Relaxed structures from a DFT study of Sn on Se's site in free-standing monolayer InSe

They can include metastable forms and reference structures, such as a clean host or a free molecule. Learned potentials proposed many of the starting structures, and made any amorphous part.

A slab (In72Se71Sn, charge -2), relaxed in HSE06:
144
Lattice="24.2335 0 0 -12.1167 20.9868 0 0 0 21" pbc="T T F"
Se 10.091 5.827 7.349
Se 14.142 5.827 7.347
Se 8.072 9.323 7.347
Se 12.117 9.327 7.333
Se 16.161 9.323 7.345
Se 10.098 12.832 7.344
Se 14.135 12.832 7.344
Se 8.064 2.329 7.378
Se 12.117 2.328 7.355
Se 16.169 2.329 7.374
Se 6.04 5.819 7.382
Se 18.193 5.819 7.379
Se -4.03 9.317 7.374
Se 0 9.301 7.41
Se 4.03 9.316 7.375
Se -6.055 12.827 7.35
Se -2.017 12.818 7.374
Se 2.017 12.818 7.375
Se 6.055 12.827 7.351
Se -8.082 16.337 7.373
Se -4.044 16.329 7.375
Se 0 16.323 7.372
Se 4.044 16.328 7.374
Se 8.082 16.336 7.371
Se 12.117 16.344 7.375
Se -6.08 19.834 7.412
Se -2.027 19.823 7.378
Se 2.026 19.823 7.376
Se 6.08 19.834 7.41
Se 3.987 2.342 7.478
Se 20.248 2.342 7.474
Se -2.002 5.779 7.472
Se 2.002 5.778 7.476
Se -10.131 19.862 7.472
Se 10.132 19.861 7.47
Se 0 2.334 7.624
In 8.063 0.004 8.644
In 12.117 0.002 8.62
In 16.17 0.004 8.641
In 10.089 3.493 8.608
In 14.145 3.493 8.606
In 8.06 6.985 8.608
In 12.117 6.992 8.589
In 16.174 6.985 8.605
In -6.05 10.489 8.603
In -2.016 10.479 8.64
In 2.016 10.479 8.641
In 6.05 10.489 8.604
In 10.094 10.495 8.587
In 14.139 10.495 8.587
In -8.077 14.001 8.602
In -4.04 13.99 8.616
In 0 13.987 8.625
In 4.04 13.991 8.616
In 8.077 14.001 8.601
In 12.117 14.012 8.602
In -6.069 17.499 8.641
In -2.023 17.491 8.626
In 2.023 17.491 8.625
In 6.069 17.499 8.639
In 10.101 17.521 8.65
In 4.013 0.014 8.721
In 20.222 0.015 8.717
In 6.029 3.485 8.658
In 18.205 3.484 8.654
In -4.013 6.976 8.653
In -0.001 6.965 8.719
In 4.012 6.976 8.656
In -10.102 17.522 8.651
In -0.001 0.007 8.945
In -2.013 3.495 8.949
In 2.013 3.494 8.953
In 8.078 0.003 11.444
In 12.117 0.001 11.419
In 16.155 0.004 11.441
In 10.103 3.493 11.405
In 14.131 3.493 11.403
In 18.174 3.482 11.448
In -4.026 7.004 11.447
In 8.066 6.989 11.405
In 12.117 6.994 11.387
In 16.167 6.989 11.403
In -6.057 10.501 11.4
In -2.022 10.493 11.44
In 2.023 10.493 11.441
In 6.057 10.5 11.401
In 10.096 10.493 11.384
In 14.137 10.493 11.384
In -8.071 13.989 11.399
In -4.039 13.992 11.416
In 0 13.992 11.423
In 4.039 13.991 11.415
In 8.071 13.988 11.398
In 12.117 14.003 11.4
In -10.083 17.496 11.446
In -6.06 17.488 11.441
In -2.019 17.49 11.425
In 2.019 17.49 11.423
In 6.06 17.487 11.438
In 10.083 17.495 11.444
In 4.032 0.004 11.525
In 20.203 0.005 11.521
In 6.06 3.483 11.453
In 0 6.986 11.523
In 4.027 7.004 11.451
In -0.001 0.214 11.803
In -1.831 3.391 11.808
In 1.831 3.389 11.811
Se 10.106 5.835 12.647
Se 14.128 5.835 12.646
Se 8.086 9.333 12.645
Se 12.117 9.328 12.637
Se 16.148 9.333 12.644
Se 10.097 12.816 12.642
Se 14.136 12.816 12.642
Se 8.127 2.335 12.689
Se 12.118 2.334 12.666
Se 16.107 2.335 12.686
Se 6.078 5.841 12.685
Se 18.156 5.841 12.68
Se -4.066 9.369 12.684
Se 0 9.381 12.71
Se 4.066 9.369 12.686
Se -6.06 12.825 12.662
Se -2.022 12.841 12.676
Se 2.022 12.841 12.677
Se 6.06 12.825 12.662
Se -8.056 16.279 12.683
Se -4.027 16.313 12.677
Se 0 16.323 12.676
Se 4.027 16.314 12.676
Se 8.055 16.279 12.682
Se 12.116 16.3 12.677
Se -6.012 19.794 12.713
Se -2.005 19.816 12.679
Se 2.005 19.815 12.678
Se 6.013 19.795 12.708
Se 4.163 2.312 12.779
Se 20.071 2.313 12.775
Se -2.065 5.948 12.777
Se 2.064 5.947 12.778
Se -10.019 19.722 12.775
Se 10.018 19.721 12.774
Sn -0.002 2.326 13.667

A slab (In72Se71Sn, charge +2, net moment 2 μB), relaxed in HSE06:
144
Lattice="24.2335 0 0 -12.1167 20.9868 0 0 0 21" pbc="T T F"
Se 4.137 2.289 7.773
Se 8.117 2.322 7.819
Se 12.118 2.325 7.826
Se 16.12 2.321 7.821
Se 20.102 2.288 7.778
Se 10.102 5.83 7.822
Se 14.132 5.83 7.823
Se -2.028 5.933 7.777
Se 2.031 5.936 7.772
Se 8.08 9.331 7.822
Se 12.117 9.328 7.82
Se 16.154 9.332 7.823
Se -4.047 9.366 7.819
Se 4.05 9.366 7.819
Se -6.051 12.83 7.825
Se -2.015 12.833 7.836
Se 2.018 12.833 7.835
Se 6.053 12.829 7.826
Se 10.095 12.821 7.823
Se 14.139 12.822 7.822
Se -8.049 16.297 7.819
Se -4.03 16.323 7.835
Se 0.001 16.324 7.835
Se 4.032 16.322 7.837
Se 8.051 16.298 7.821
Se -10.012 19.762 7.777
Se -2.014 19.816 7.835
Se 2.015 19.816 7.837
Se 10.013 19.763 7.779
Se 6.061 5.831 7.855
Se 18.173 5.832 7.855
Se 0.002 9.334 7.871
Se 12.118 16.32 7.855
Se -6.052 19.82 7.868
Se 6.053 19.818 7.874
Se 0.006 2.335 8.799
In 2.393 3.714 9.033
In 21.854 3.707 9.035
In 12.118 20.571 9.036
In 8.109 0 9.099
In 12.117 -0.001 9.095
In 16.125 0 9.103
In 6.149 3.497 9.089
In 10.124 3.508 9.087
In 14.112 3.508 9.087
In 18.088 3.498 9.089
In 0.002 7.023 9.116
In 8.107 7.012 9.085
In 12.117 7.003 9.081
In 16.127 7.013 9.086
In -4.083 7.074 9.089
In 4.083 7.075 9.088
In -2.033 10.521 9.101
In 2.037 10.521 9.101
In 6.081 10.511 9.087
In 10.104 10.489 9.081
In 14.13 10.49 9.081
In 18.155 10.511 9.086
In -4.036 13.993 9.093
In 0.002 14 9.097
In 4.039 13.992 9.095
In 8.074 13.965 9.087
In 12.117 13.958 9.085
In 16.161 13.965 9.086
In -10.051 17.411 9.089
In 10.054 17.413 9.089
In -6.041 17.465 9.099
In -2.011 17.486 9.097
In 2.013 17.485 9.098
In 6.043 17.462 9.103
In -8.052 20.975 9.116
In 8.053 20.973 9.122
Sn 0.005 2.334 11.479
In 4.045 -0.002 11.922
In 8.11 0 11.898
In 12.119 -0.002 11.897
In 16.129 0 11.902
In 6.169 3.503 11.899
In 10.13 3.509 11.888
In 14.109 3.509 11.889
In 18.068 3.506 11.9
In 2.479 3.762 11.884
In 21.763 3.76 11.891
In 0.002 7.003 11.922
In 8.115 7.017 11.885
In 12.119 7.005 11.884
In 16.122 7.017 11.886
In 4.099 7.088 11.899
In 20.134 7.09 11.899
In -2.032 10.519 11.899
In 2.034 10.52 11.9
In 6.085 10.516 11.888
In 10.107 10.49 11.884
In 14.131 10.49 11.884
In 18.153 10.515 11.887
In -4.035 13.993 11.895
In 0.002 14.001 11.897
In 4.038 13.994 11.897
In 8.074 13.962 11.888
In 12.119 13.951 11.885
In 16.164 13.961 11.887
In 10.05 17.392 11.9
In 14.188 17.39 11.899
In -6.042 17.464 11.898
In -2.01 17.486 11.897
In 2.014 17.486 11.899
In 6.045 17.466 11.902
In 12.118 20.464 11.891
In 8.072 20.983 11.927
Se 6.078 5.841 13.129
Se 10.108 5.834 13.149
Se 14.129 5.834 13.149
Se 18.158 5.842 13.131
Se 0.002 9.335 13.136
Se 8.087 9.335 13.148
Se 12.119 9.329 13.145
Se 16.151 9.335 13.148
Se 10.098 12.817 13.148
Se 14.141 12.817 13.148
Se 12.119 16.302 13.131
Se -6.051 19.818 13.133
Se 6.053 19.818 13.141
Se 4.15 2.323 13.227
Se 8.132 2.327 13.171
Se 12.119 2.329 13.156
Se 16.106 2.327 13.173
Se 20.085 2.324 13.228
Se -2.067 5.933 13.224
Se 2.068 5.93 13.226
Se -4.058 9.377 13.172
Se 4.062 9.377 13.171
Se -6.054 12.828 13.155
Se -2.016 12.835 13.158
Se 2.019 12.835 13.159
Se 6.057 12.828 13.156
Se -8.044 16.281 13.173
Se -4.029 16.321 13.158
Se 0.001 16.324 13.159
Se 4.031 16.321 13.16
Se 8.049 16.282 13.174
Se -10.032 19.728 13.225
Se 10.036 19.729 13.228
Se -2.011 19.815 13.159
Se 2.014 19.815 13.16

A slab (In72Se71Sn, charge +2), relaxed in HSE06:
144
Lattice="24.2335 0 0 -12.1167 20.9868 0 0 0 21" pbc="T T F"
Se 4.179 2.31 7.691
Se 2.052 5.985 7.74
Se -10.009 19.714 7.694
Se 9.983 19.72 7.745
Se 8.159 2.325 7.82
Se 4.053 9.405 7.847
Se -8.031 16.26 7.82
Se 8.02 16.276 7.847
Se 12.153 2.329 7.885
Se 16.18 2.331 7.931
Se 6.075 5.847 7.874
Se 10.123 5.833 7.86
Se 14.157 5.825 7.908
Se -4.024 9.308 7.932
Se -0.001 9.329 7.947
Se 8.087 9.339 7.855
Se 12.13 9.321 7.872
Se 16.172 9.315 7.908
Se -6.036 12.798 7.885
Se -2.015 12.812 7.906
Se 2.009 12.841 7.889
Se 6.046 12.834 7.861
Se 10.094 12.814 7.855
Se 14.148 12.804 7.86
Se -4.02 16.31 7.865
Se 0.003 16.323 7.886
Se 4.021 16.326 7.888
Se 12.112 16.303 7.875
Se -6.042 19.813 7.857
Se -1.997 19.814 7.865
Se 2.034 19.826 7.906
Se 6.057 19.823 7.948
Se 18.191 5.822 7.954
Se 20.174 2.288 8.085
Se -1.99 5.871 8.083
Se 0.204 2.214 8.838
In 4.032 0.006 9.033
In 22.198 3.509 9.032
In 8.106 0.002 9.102
In 12.117 -0.001 9.147
In 6.166 3.479 9.069
In 10.137 3.509 9.125
In 2.584 3.816 9.078
In 8.117 7.016 9.112
In 12.121 7.002 9.14
In 4.092 7.104 9.094
In 6.089 10.52 9.124
In 10.108 10.489 9.121
In 14.134 10.489 9.14
In 12.12 13.949 9.112
In -4.036 13.993 9.147
In 4.038 13.993 9.142
In 8.072 13.954 9.123
In 16.167 13.954 9.124
In -10.026 17.409 9.07
In 10.032 17.392 9.094
In -6.045 17.467 9.102
In -2.016 17.489 9.134
In 12.126 20.34 9.088
In 14.133 3.501 9.169
In 0.136 7.044 9.226
In 16.135 7.009 9.185
In -6.062 10.497 9.169
In -2.023 10.513 9.193
In 2.043 10.533 9.155
In -0.003 14.004 9.155
In 2.008 17.488 9.155
In 6.036 17.45 9.155
In 8.104 20.847 9.228
In 4.021 20.983 9.193
In 18.083 3.542 9.258
In 20.113 7.055 9.26
Sn 0.009 2.332 11.507
In 3.988 0.031 11.846
In 8.074 0.014 11.901
In 12.091 0.001 11.948
In 6.107 3.493 11.881
In 10.098 3.511 11.926
In 2.38 3.846 11.865
In 8.108 7.017 11.91
In 12.104 7.007 11.942
In 4.096 7.112 11.911
In 6.088 10.523 11.925
In 10.103 10.492 11.924
In 14.121 10.502 11.942
In -4.051 14.016 11.948
In 4.035 13.995 11.945
In 8.069 13.955 11.924
In 12.115 13.957 11.91
In 16.146 13.988 11.926
In 10.028 17.384 11.911
In -10.069 17.454 11.883
In -6.071 17.488 11.9
In -2.034 17.499 11.934
In 11.994 20.51 11.873
In 14.088 3.505 11.972
In 0.068 7.049 12.023
In 16.108 7.025 11.99
In -2.034 10.537 11.99
In 2.04 10.537 11.958
In 18.146 10.533 11.972
In -0.01 14.014 11.956
In 1.996 17.488 11.956
In 6.032 17.451 11.958
In 8.065 20.902 12.024
In 3.995 20.98 11.99
In 18.014 3.546 12.053
In 20.076 7.11 12.055
In 21.84 3.711 12.18
Se 6.063 5.833 13.12
Se 12.118 16.319 13.12
Se -6.116 19.856 13.099
Se 4.067 2.341 13.17
Se 8.082 2.335 13.176
Se 12.084 2.33 13.211
Se 10.09 5.833 13.191
Se 14.107 5.835 13.225
Se 8.084 9.332 13.183
Se 12.111 9.333 13.197
Se 0.007 9.375 13.231
Se 4.071 9.391 13.211
Se 16.138 9.353 13.225
Se 6.055 12.83 13.2
Se 10.098 12.821 13.182
Se 14.131 12.832 13.191
Se -6.072 12.857 13.21
Se -2.032 12.862 13.224
Se 2.012 12.851 13.214
Se -8.077 16.321 13.176
Se -0.025 16.339 13.21
Se 4.014 16.319 13.214
Se 8.041 16.267 13.21
Se -4.063 16.352 13.188
Se -10.091 19.796 13.172
Se -2.055 19.83 13.188
Se 1.982 19.816 13.224
Se 6.021 19.793 13.232
Se 16.074 2.316 13.285
Se 20.052 2.287 13.307
Se 18.124 5.86 13.307
Se -2.049 5.973 13.307
Se 2.112 5.974 13.307
Se -4.064 9.408 13.284
Se 10.018 19.67 13.309

A slab (In72Se71Sn, charge +1, net moment 1 μB), relaxed in HSE06:
144
Lattice="24.2335 0 0 -12.1167 20.9868 0 0 0 21" pbc="T T F"
Se 4.119 2.309 7.722
Se 2.031 5.927 7.742
Se -10.038 19.762 7.722
Se 10.018 19.762 7.742
Se 8.124 2.324 7.785
Se 12.133 2.326 7.811
Se 16.155 2.325 7.832
Se 6.058 5.834 7.836
Se 10.109 5.83 7.796
Se 14.148 5.826 7.816
Se -4.034 9.332 7.832
Se 8.082 9.332 7.792
Se 12.124 9.323 7.799
Se 16.165 9.319 7.816
Se 4.046 9.378 7.791
Se -6.046 12.814 7.812
Se -2.018 12.822 7.828
Se 2.011 12.833 7.821
Se 6.047 12.832 7.798
Se 10.095 12.82 7.793
Se 14.142 12.815 7.797
Se -8.048 16.287 7.786
Se -4.034 16.321 7.813
Se -0.002 16.324 7.82
Se 4.028 16.327 7.821
Se 8.038 16.292 7.793
Se 12.113 16.321 7.837
Se -6.07 19.827 7.85
Se -2.015 19.817 7.813
Se 2.023 19.821 7.827
Se 20.17 2.295 7.869
Se 18.195 5.818 7.874
Se -2 5.87 7.869
Se -0.001 9.315 7.885
Se 6.069 19.828 7.886
In 6.125 3.475 9.047
In -10.044 17.443 9.049
In 4.012 0.015 9.067
In 8.094 0.004 9.068
In 12.115 -0.002 9.075
In 16.137 -0.001 9.103
Se 0.081 2.286 9.051
In 10.122 3.505 9.06
In 14.129 3.502 9.078
In 18.129 3.489 9.122
In 2.48 3.764 9.146
In -4.055 7.04 9.122
In 0.049 6.996 9.144
In 8.102 7.008 9.054
In 12.121 6.998 9.059
In 16.145 7.002 9.085
In 4.059 7.073 9.054
In -2.028 10.51 9.103
In 2.035 10.518 9.088
In 6.078 10.511 9.056
In 10.104 10.489 9.051
In 14.136 10.488 9.06
In 18.168 10.497 9.078
In -4.039 13.994 9.076
In -0.004 14 9.082
In 4.036 13.993 9.072
In 8.072 13.966 9.057
In 12.118 13.964 9.055
In 16.162 13.966 9.061
In 10.04 17.433 9.055
In -6.054 17.473 9.069
In -2.02 17.489 9.074
In 2.01 17.488 9.082
In 6.045 17.463 9.089
In 12.116 20.456 9.145
In 8.102 20.943 9.145
In 21.986 3.63 9.16
Sn 0.024 2.318 11.757
In 3.992 0.026 11.882
In 8.084 0.01 11.866
In 12.102 -0.001 11.876
In 6.119 3.488 11.858
In 10.111 3.507 11.859
In 14.104 3.505 11.877
In 18.075 3.497 11.927
In 2.389 3.798 11.943
In 8.105 7.013 11.85
In 12.114 7.002 11.86
In 16.127 7.012 11.884
In -4.089 7.083 11.927
In 4.08 7.099 11.865
In -2.035 10.526 11.9
In 2.036 10.524 11.887
In 6.082 10.519 11.855
In 10.103 10.49 11.852
In 14.129 10.493 11.861
In 18.153 10.518 11.878
In -4.045 14.004 11.877
In -0.007 14.006 11.881
In 4.034 13.994 11.874
In 8.068 13.958 11.856
In 12.115 13.96 11.852
In 16.155 13.974 11.86
In -10.058 17.442 11.859
In 10.029 17.403 11.866
In -6.064 17.479 11.866
In -2.027 17.493 11.873
In 2.003 17.488 11.881
In 6.04 17.459 11.888
In 12.042 20.518 11.943
In 4.003 20.984 11.9
In 21.806 3.734 12.026
In 0.02 7.003 11.954
In 8.082 20.965 11.955
Se 8.116 2.335 13.133
Se 12.104 2.331 13.132
Se 6.069 5.841 13.076
Se 10.101 5.834 13.118
Se 14.121 5.834 13.133
Se 18.151 5.843 13.149
Se 8.086 9.334 13.113
Se 12.115 9.328 13.116
Se 16.145 9.339 13.133
Se 0.001 9.362 13.136
Se 4.073 9.396 13.147
Se -6.064 12.837 13.133
Se 2.013 12.846 13.139
Se 6.054 12.828 13.127
Se 10.095 12.815 13.114
Se 14.134 12.819 13.119
Se -2.027 12.851 13.145
Se -8.061 16.289 13.135
Se -4.046 16.334 13.131
Se -0.014 16.331 13.138
Se 4.017 16.318 13.14
Se 8.036 16.26 13.148
Se 12.113 16.308 13.078
Se -6.081 19.834 13.083
Se -2.032 19.822 13.131
Se 1.993 19.814 13.145
Se 6.029 19.803 13.136
Se 4.145 2.33 13.212
Se 16.087 2.323 13.175
Se -4.065 9.391 13.175
Se -10.042 19.73 13.213
Se 20.047 2.301 13.278
Se -2.066 5.974 13.278
Se 2.101 6.01 13.271
Se 9.983 19.661 13.272

A slab (In72Se71Sn, charge +1, net moment 1 μB), relaxed in HSE06:
144
Lattice="24.2335 0 0 -12.1167 20.9868 0 0 0 21" pbc="T T F"
Se 20.118 2.31 7.721
Se -2.029 5.924 7.742
Se -10.019 19.764 7.742
Se 10.04 19.764 7.721
Se 8.076 2.325 7.828
Se 12.1 2.326 7.803
Se 16.11 2.324 7.778
Se 10.084 5.826 7.808
Se 14.124 5.83 7.787
Se 18.176 5.833 7.829
Se 4.033 9.33 7.828
Se 8.068 9.319 7.809
Se 12.109 9.323 7.79
Se 16.152 9.332 7.783
Se -4.046 9.377 7.785
Se -6.048 12.832 7.79
Se -2.011 12.832 7.814
Se 2.017 12.821 7.821
Se 6.046 12.814 7.805
Se 10.091 12.815 7.789
Se 14.138 12.82 7.785
Se -8.039 16.293 7.787
Se -4.029 16.327 7.815
Se 0.002 16.324 7.812
Se 4.034 16.321 7.806
Se 8.049 16.287 7.78
Se 12.12 16.322 7.832
Se -2.024 19.821 7.821
Se 2.015 19.817 7.805
Se 6.072 19.828 7.845
Se 4.061 2.295 7.871
Se 6.036 5.817 7.871
Se 1.999 5.866 7.871
Se 0.001 9.312 7.882
Se -6.071 19.829 7.882
In 18.109 3.474 9.041
In 16.131 7.008 9.045
In -4.058 7.073 9.048
In 14.129 10.489 9.042
In 18.156 10.511 9.047
In 12.115 13.964 9.048
In 16.161 13.966 9.049
In 10.044 17.443 9.044
In 8.096 -0.001 9.098
In 12.119 -0.002 9.067
In 16.14 0.004 9.061
In 20.223 0.015 9.064
Se -0.081 2.284 9.06
In 6.104 3.489 9.121
In 10.103 3.501 9.07
In 14.111 3.505 9.051
In -0.05 6.995 9.145
In 4.054 7.039 9.12
In 8.088 7.001 9.079
In 12.112 6.998 9.05
In -2.035 10.517 9.082
In 2.028 10.509 9.098
In 6.064 10.497 9.071
In 10.097 10.488 9.052
In -4.036 13.993 9.064
In 0.004 13.999 9.075
In 4.039 13.994 9.068
In 8.071 13.966 9.053
In -10.041 17.434 9.052
In -6.046 17.463 9.084
In -2.011 17.488 9.075
In 2.019 17.489 9.066
In 6.054 17.473 9.062
In -8.103 20.943 9.146
In 2.247 3.628 9.166
In 21.753 3.765 9.151
In 12.118 20.454 9.151
Sn -0.026 2.317 11.767
In 16.129 7.012 11.842
In 14.13 10.49 11.843
In 18.151 10.519 11.846
In 12.118 13.959 11.844
In 16.165 13.957 11.848
In 12.131 -0.001 11.868
In 16.149 0.01 11.858
In 20.24 0.026 11.88
In 6.159 3.497 11.925
In 10.129 3.505 11.87
In 14.122 3.507 11.85
In 18.114 3.487 11.851
In 21.843 3.799 11.949
In 8.106 7.012 11.878
In 12.119 7.002 11.851
In -4.08 7.099 11.859
In 4.089 7.083 11.925
In -2.037 10.524 11.881
In 2.035 10.526 11.895
In 6.08 10.518 11.871
In 10.104 10.492 11.853
In -4.035 13.994 11.866
In 0.007 14.006 11.874
In 4.045 14.004 11.869
In 8.079 13.974 11.853
In -10.029 17.402 11.863
In 10.058 17.441 11.854
In -6.041 17.459 11.883
In -2.004 17.488 11.874
In 2.026 17.493 11.865
In 6.064 17.478 11.86
In 12.191 20.517 11.948
In -4.003 20.984 11.895
In 2.425 3.733 12.033
In -0.021 7.003 11.955
In -8.082 20.964 11.956
Se 12.13 2.331 13.124
Se 16.117 2.334 13.126
Se 6.084 5.844 13.146
Se 10.113 5.834 13.126
Se 14.132 5.834 13.109
Se 18.163 5.84 13.07
Se 8.089 9.339 13.126
Se 12.118 9.328 13.107
Se 16.147 9.334 13.104
Se -4.074 9.396 13.14
Se -0.002 9.364 13.133
Se -6.054 12.827 13.119
Se -2.013 12.846 13.132
Se 6.064 12.837 13.126
Se 10.099 12.818 13.111
Se 14.138 12.814 13.106
Se 2.026 12.852 13.139
Se -8.035 16.258 13.142
Se -4.017 16.317 13.133
Se 0.014 16.331 13.13
Se 4.045 16.334 13.124
Se 8.06 16.288 13.128
Se 12.12 16.306 13.073
Se -6.027 19.802 13.134
Se -1.992 19.814 13.138
Se 2.032 19.821 13.123
Se 6.079 19.833 13.078
Se 8.148 2.323 13.17
Se 20.084 2.328 13.212
Se 4.066 9.393 13.171
Se 10.039 19.727 13.213
Se 4.189 2.3 13.279
Se -2.104 6.013 13.272
Se 2.067 5.977 13.279
Se -9.982 19.657 13.273

A slab (In72Se71Sn), relaxed in HSE06:
144
Lattice="24.2335 0 0 -12.1167 20.9868 0 0 0 21" pbc="T T F"
Se 8.081 2.327 7.808
Se 12.117 2.325 7.792
Se 16.154 2.327 7.809
Se 6.051 5.825 7.822
Se 10.096 5.828 7.787
Se 14.138 5.828 7.787
Se 18.183 5.825 7.823
Se -4.036 9.332 7.809
Se 4.036 9.332 7.808
Se 8.076 9.327 7.787
Se 12.117 9.327 7.778
Se 16.158 9.327 7.787
Se -6.052 12.829 7.792
Se -2.017 12.821 7.815
Se 2.017 12.822 7.815
Se 6.052 12.829 7.792
Se 10.097 12.827 7.787
Se 14.137 12.827 7.787
Se -8.072 16.323 7.808
Se -4.04 16.327 7.815
Se 0 16.323 7.811
Se 4.041 16.327 7.815
Se 8.072 16.323 7.808
Se 12.117 16.332 7.822
Se -2.024 19.82 7.815
Se 2.024 19.82 7.815
Se 4.037 2.327 7.859
Se 20.198 2.328 7.862
Se -2.015 5.829 7.862
Se 2.014 5.83 7.859
Se 0 9.307 7.858
Se -10.094 19.825 7.86
Se -6.076 19.831 7.857
Se 6.076 19.831 7.858
Se 10.095 19.825 7.859
Se 0.001 2.332 8.109
In 10.104 3.499 9.045
In 14.13 3.499 9.046
In 8.083 6.998 9.048
In 12.117 6.998 9.035
In 16.151 6.998 9.048
In -6.063 10.498 9.046
In 6.063 10.498 9.046
In 10.099 10.492 9.035
In 14.135 10.492 9.035
In -8.076 13.985 9.046
In 8.076 13.984 9.046
In 12.117 13.985 9.048
In 4.028 0.007 9.129
In 8.082 0.004 9.079
In 12.117 0.001 9.061
In 16.151 0.004 9.08
In 20.206 0.006 9.129
In 6.073 3.494 9.078
In 18.161 3.494 9.078
In -4.043 7.01 9.079
In 0 6.982 9.13
In 4.043 7.01 9.078
In -2.025 10.495 9.079
In 2.025 10.495 9.079
In -4.039 13.991 9.061
In 0 13.993 9.067
In 4.04 13.991 9.061
In -10.087 17.479 9.078
In -6.06 17.483 9.079
In -2.018 17.488 9.067
In 2.018 17.488 9.067
In 6.06 17.483 9.08
In 10.087 17.478 9.078
In 2.102 3.545 9.207
In 22.135 3.544 9.21
In 12.116 20.893 9.206
In 10.124 3.503 11.843
In 14.11 3.502 11.844
In 8.098 7.007 11.845
In 12.117 7.002 11.834
In 16.136 7.007 11.846
In 6.076 10.514 11.843
In 10.103 10.49 11.834
In 14.131 10.49 11.834
In 18.158 10.514 11.843
In 8.069 13.966 11.843
In 12.117 13.968 11.846
In 16.165 13.966 11.843
In 4.04 -0.001 11.933
In 8.095 0.003 11.877
In 12.117 -0.001 11.861
In 16.139 0.002 11.878
In 20.193 -0.001 11.934
In 6.146 3.505 11.874
In 18.087 3.504 11.875
In 0 6.997 11.934
In 4.088 7.068 11.874
In 20.144 7.069 11.876
In -2.03 10.507 11.878
In 2.03 10.507 11.878
In -4.038 13.991 11.861
In 0 13.997 11.865
In 4.039 13.991 11.861
In 10.059 17.41 11.875
In 14.174 17.409 11.875
In -6.052 17.473 11.877
In -2.015 17.486 11.865
In 2.015 17.486 11.865
In 6.052 17.473 11.878
In 2.281 3.649 12.028
In 21.95 3.65 12.031
In 12.116 20.683 12.027
Sn -0.001 2.332 12.763
Se 8.146 2.332 13.135
Se 12.117 2.331 13.114
Se 16.087 2.332 13.136
Se 6.09 5.848 13.114
Se 10.11 5.834 13.098
Se 14.123 5.834 13.098
Se 18.144 5.848 13.115
Se 8.088 9.336 13.098
Se 12.117 9.327 13.093
Se 16.145 9.336 13.098
Se -4.073 9.387 13.136
Se 0 9.358 13.134
Se 4.073 9.386 13.135
Se -6.057 12.826 13.115
Se -2.019 12.839 13.124
Se 2.019 12.839 13.124
Se 6.058 12.826 13.115
Se 10.095 12.812 13.098
Se 14.139 12.812 13.098
Se -8.043 16.264 13.135
Se -4.027 16.317 13.123
Se 0 16.323 13.123
Se 4.027 16.316 13.124
Se 8.044 16.264 13.135
Se 12.116 16.287 13.114
Se -6.032 19.805 13.133
Se -2.008 19.814 13.123
Se 2.008 19.814 13.124
Se 6.032 19.805 13.134
Se 4.213 2.323 13.22
Se 20.018 2.322 13.222
Se -2.099 5.987 13.222
Se 2.099 5.985 13.221
Se -10.002 19.674 13.221
Se 10.002 19.674 13.221
